Relaxed structures: C2/m TaAs2(100) on Pnma YF3(101)

2 cells of TaAs2(100) on 1 of YF3(101), with [010] along [010]; the film is strained by +0.3% and −0.9% in the plane and +0.4% along its normal. The learned potential PET-MAD placed the film on the substrate, for up to three pairs of terminations. DFT then relaxed up to 6 Å on each side of the interface, with the rest of the substrate held and the rest of the film rigid, and the same atoms of each slab alone.

The interface (24 As, 72 F, 12 Ta and 24 Y atoms), relaxed in r2SCAN+rVV10:
132
Lattice="6.835 0 0 0 7.7075 0 0 0 48" pbc="T T F"
F 1.708 5.775 6.951
F 1.711 2.042 7.491
F 3.787 0.319 7.714
F 6.468 0.318 7.713
Y 1.709 4.046 8.288
Y 1.708 7.634 8.384
F 3.89 3.416 8.506
F 6.363 3.417 8.506
Y 5.126 1.412 9.06
F 0.333 5.754 9.068
F 3.086 5.755 9.068
Y 5.126 4.994 9.683
F 0.44 1.247 9.901
F 2.978 1.247 9.902
F 5.129 7.212 10.293
F 1.71 3.67 10.477
F 5.128 2.976 10.847
F 1.708 7.031 11.176
F 3.86 5.313 11.514
F 6.392 5.312 11.515
Y 1.708 1.484 11.775
F 3.862 0.91 12.324
F 6.391 0.91 12.324
Y 1.708 5.082 12.29
F 0.431 3.228 12.69
F 2.986 3.228 12.69
Y 5.126 6.762 12.761
Y 5.126 2.603 13.21
F 0.431 6.507 13.534
F 2.986 6.507 13.534
F 5.126 4.795 13.928
F 1.709 1.163 14.079
F 5.126 0.525 14.539
F 1.709 4.601 14.69
F 3.849 2.889 15.084
F 6.404 2.889 15.084
Y 1.709 6.794 15.408
Y 1.709 2.634 15.857
F 3.849 6.168 15.928
F 6.404 6.168 15.928
F 0.431 0.785 16.276
F 2.986 0.785 16.276
Y 5.126 4.319 16.348
Y 5.126 0.159 16.796
F 0.431 4.064 17.12
F 2.986 4.064 17.12
F 5.126 2.352 17.515
F 1.709 6.427 17.666
F 5.126 5.79 18.125
F 1.709 2.158 18.276
F 3.849 0.446 18.671
F 6.404 0.446 18.671
Y 1.709 4.35 18.994
Y 1.709 0.191 19.443
F 3.849 3.725 19.515
F 6.404 3.725 19.515
Y 5.126 1.875 19.934
F 0.431 6.049 19.863
F 2.986 6.049 19.863
Y 5.126 5.423 20.383
F 0.431 1.62 20.706
F 2.986 1.62 20.706
F 5.126 7.616 21.101
F 1.709 3.984 21.252
F 5.126 3.346 21.711
F 1.709 7.422 21.862
F 3.849 5.71 22.257
F 6.404 5.71 22.257
Y 1.709 1.907 22.581
Y 1.709 5.446 23.031
F 3.849 1.277 23.121
F 6.404 1.277 23.122
F 0.437 3.604 23.422
F 2.98 3.604 23.422
Y 5.126 7.132 23.528
Y 5.126 2.984 23.96
F 0.432 6.882 24.296
F 2.985 6.882 24.296
F 5.126 5.178 24.707
F 1.709 1.514 24.882
F 5.127 0.788 25.357
F 1.709 5.008 25.47
F 3.83 3.208 25.768
F 6.423 3.208 25.768
Y 1.709 7.235 26.119
Y 1.709 3.075 26.683
F 3.765 6.511 26.8
F 6.488 6.511 26.8
Y 5.127 4.557 27.123
F 0.464 1.141 27.18
F 2.953 1.141 27.181
Y 5.126 0.479 27.622
F 0.342 4.244 27.918
F 3.076 4.244 27.917
F 5.127 2.545 28.066
F 5.126 6.057 28.887
As 0.036 0.47 30.378
As 3.394 0.471 30.379
As 1.714 3.667 30.725
As 5.133 3.605 30.852
Ta 5.134 6.332 30.951
Ta 1.715 6.374 31.133
Ta 0.034 2.397 32.447
Ta 3.396 2.397 32.446
As 3.444 5.046 32.581
As 6.822 5.045 32.581
As 5.133 0.392 32.948
As 1.715 0.384 33.054
As 1.715 2.916 34.508
As 5.133 2.903 34.5
As 3.437 5.916 34.915
As 6.828 5.916 34.915
Ta -0.001 0.874 35.047
Ta 3.431 0.874 35.046
Ta 1.715 4.719 36.544
Ta 5.132 4.719 36.544
As 1.716 7.371 36.658
As 5.133 7.371 36.658
As 0.006 2.674 37.098
As 3.423 2.674 37.098
As 0.009 5.204 38.565
As 3.426 5.204 38.565
As 1.72 0.524 38.959
As 5.138 0.524 38.959
Ta 1.714 3.163 39.168
Ta 5.132 3.163 39.168
Ta 0.008 6.98 40.493
Ta 3.425 6.98 40.493
As 0.007 1.927 40.804
As 3.424 1.927 40.804
As 1.718 5.166 41.091
As 5.136 5.166 41.091

The strained slab of C2/m TaAs2(100) alone (24 As and 12 Ta atoms), relaxed in r2SCAN+rVV10:
36
Lattice="6.835 0 0 0 7.7075 0 0 0 24" pbc="T T F"
As 0.011 0.343 6.569
As 3.428 0.343 6.569
As 1.717 3.635 6.933
As 5.135 3.635 6.933
Ta 1.719 6.325 7.311
Ta 5.137 6.325 7.311
Ta 0.008 2.369 8.615
Ta 3.425 2.369 8.615
As 0.01 4.997 8.814
As 3.428 4.997 8.814
As 1.716 0.379 9.223
As 5.134 0.379 9.223
As 1.716 2.892 10.687
As 5.134 2.892 10.687
As 0.007 5.89 11.124
As 3.425 5.89 11.124
Ta 0.007 0.861 11.247
Ta 3.425 0.861 11.247
Ta 1.716 4.699 12.749
Ta 5.133 4.699 12.749
As 1.716 7.352 12.863
As 5.134 7.352 12.863
As 0.007 2.655 13.303
As 3.424 2.655 13.303
As 0.009 5.184 14.77
As 3.427 5.184 14.77
As 1.721 0.505 15.163
As 5.138 0.505 15.163
Ta 1.715 3.144 15.373
Ta 5.132 3.144 15.373
Ta 0.009 6.96 16.697
Ta 3.426 6.96 16.697
As 0.007 1.908 17.009
As 3.425 1.908 17.009
As 1.719 5.146 17.296
As 5.136 5.146 17.296
